Relaxed structures from a DFT study of a free-standing (110) film of 12 cation layers cut from cubic (fluorite, Fm-3m) CeO2; bare

They can include metastable forms, forms that only their symmetry keeps from distorting, and reference structures, such as a clean host or a free molecule. Many lattices were held, and may come from another functional. Learned potentials proposed many of the starting structures, and made any amorphous part.

A film (24 Ce and 48 O atoms), relaxed in r2SCAN+rVV10:
72
Lattice="5.4268 0 0 0 7.6747 0 0 0 35" pbc="T T F"
O 1.29 1.912 6.985
O 4.144 1.912 6.986
O 1.29 5.749 6.985
O 4.144 5.749 6.986
Ce 0.004 3.829 7.117
Ce 0.004 7.667 7.117
Ce 2.717 1.911 8.777
Ce 2.717 5.749 8.777
O 1.354 3.83 8.869
O 4.081 3.83 8.869
O 1.354 7.667 8.869
O 4.081 7.667 8.869
O 1.358 1.911 10.783
O 4.076 1.911 10.783
Ce 0.004 3.83 10.824
O 1.358 5.749 10.783
O 4.076 5.748 10.783
Ce 0.004 7.667 10.824
Ce 2.717 1.911 12.689
O 1.36 3.83 12.708
O 4.074 3.83 12.708
Ce 2.717 5.749 12.689
O 1.36 7.667 12.708
O 4.074 7.667 12.708
O 1.361 1.911 14.623
O 4.074 1.911 14.623
Ce 0.004 3.83 14.632
O 1.361 5.749 14.623
O 4.074 5.748 14.623
Ce 0.004 7.667 14.632
Ce 2.718 1.911 16.537
O 1.361 3.83 16.543
O 4.074 3.83 16.543
Ce 2.718 5.748 16.537
O 1.361 7.667 16.543
O 4.074 7.667 16.543
O 1.361 1.911 18.458
O 4.074 1.911 18.459
Ce 0.004 3.83 18.464
O 1.361 5.748 18.459
O 4.074 5.748 18.458
Ce 0.004 7.667 18.464
Ce 2.718 1.911 20.369
O 1.361 3.83 20.378
O 4.074 3.83 20.378
Ce 2.718 5.748 20.369
O 1.361 7.667 20.378
O 4.074 7.667 20.378
O 1.361 1.911 22.293
O 4.074 1.911 22.292
Ce 0.005 3.83 22.312
O 1.361 5.748 22.292
O 4.074 5.748 22.292
Ce 0.005 7.667 22.312
Ce 2.718 1.911 24.177
O 1.364 3.829 24.217
O 4.073 3.83 24.217
Ce 2.718 5.748 24.177
O 1.364 7.667 24.217
O 4.073 7.667 24.217
O 1.368 1.911 26.131
O 4.068 1.911 26.131
O 1.368 5.748 26.132
O 4.068 5.748 26.131
Ce 0.005 3.829 26.223
Ce 0.005 7.667 26.223
Ce 2.719 1.912 27.884
Ce 2.719 5.749 27.884
O 1.433 3.829 28.015
O 4.005 3.829 28.014
O 1.433 7.667 28.015
O 4.005 7.667 28.014
